Relaxed surfaces of Nb3O7 (C2/m)

Miller indices refer to the conventional cell with roughly a = 20.7 Å, b = 3.8 Å, c = 12.0 Å, beta = 120.2°. A slab's termination, or an adsorbate's site, needn't be the most stable one. Unless it was free, the lattice is the bulk crystal's, which may come from another functional.

A (001) slab (9 Nb and 21 O atoms, net moment 1.5 μB), relaxed in r2SCAN:
30
Lattice="3.8416 0 0 -1.9208 10.4022 0 0 0 23.6169" pbc="T T F"
O 1.921 0.006 7.478
O 0 2.045 7.615
O 1.921 4.354 7.556
O 0 6.06 7.557
O 1.921 8.37 7.616
Nb 0 0.006 7.956
Nb 0 3.845 7.981
Nb 1.921 6.569 7.983
O 0 0.004 9.736
O 0 3.897 9.765
O 1.921 6.512 9.766
Nb 0 0 11.808
O 1.921 0 11.808
O 0 2.007 11.806
Nb 0 3.816 11.806
O 1.921 4.332 11.808
O 0 6.07 11.809
Nb 1.921 6.586 11.811
O 1.921 8.396 11.811
O 0 3.89 13.851
O 1.921 6.505 13.852
O 1.921 10.398 13.881
Nb 0 3.834 15.634
Nb 1.921 6.557 15.636
Nb 1.921 10.396 15.661
O 0 2.033 16.001
O 1.921 8.358 16.002
O 1.921 4.342 16.06
O 0 6.048 16.061
O 0 10.396 16.139

A (20-1) slab (18 Nb and 42 O atoms, net moment 2.6 μB), relaxed in r2SCAN:
60
Lattice="3.8416 0 0 1.9208 11.3181 0 0 0 35.4366" pbc="T T F"
O 3.842 6.062 7.36
Nb 1.921 5.82 7.941
O 1.921 4.089 8.445
O 3.842 2.156 8.978
Nb 1.921 2.301 9.436
O 1.921 6.779 9.464
O 1.921 0.306 9.768
O 1.921 9.642 10.655
Nb 3.842 10.171 10.886
O 1.921 2.963 11.08
O 3.842 8.025 11.142
Nb 1.921 7.481 11.388
O 1.921 5.768 12.05
O 3.842 10.877 12.542
O 3.842 3.841 12.853
Nb 1.921 3.98 12.915
O 1.921 8.343 13.218
O 1.921 2.088 13.875
Nb 1.921 0.393 14.383
O 1.921 11.128 14.505
O 1.921 4.781 14.702
Nb 1.921 8.922 14.956
O 3.842 9.45 15.299
O 1.921 7.294 15.783
O 1.921 0.672 16.445
Nb 1.921 5.407 16.425
O 3.842 5.575 16.907
O 1.921 9.89 17.02
O 1.921 3.49 17.152
Nb 3.842 9.889 17.521
Nb 1.921 1.859 17.916
O 3.842 8.258 18.285
O 3.842 1.858 18.416
O 1.921 6.174 18.53
Nb 3.842 6.341 19.012
O 3.842 11.077 18.991
O 3.842 4.454 19.654
O 1.921 2.298 20.138
Nb 3.842 2.827 20.48
O 3.842 6.967 20.734
O 3.842 0.62 20.931
Nb 1.921 0.037 21.053
O 3.842 9.661 21.562
O 3.842 3.405 22.219
Nb 3.842 7.768 22.521
O 1.921 7.907 22.584
O 1.921 0.871 22.895
O 3.842 5.981 23.386
Nb 3.842 4.267 24.049
O 1.921 3.723 24.294
O 3.842 8.785 24.357
Nb 1.921 1.577 24.55
O 3.842 2.106 24.781
O 1.921 0.124 25.669
O 3.842 4.969 25.973
Nb 3.842 9.447 26
O 1.921 9.593 26.458
O 3.842 7.659 26.992
Nb 3.842 5.928 27.495
O 1.921 5.686 28.076
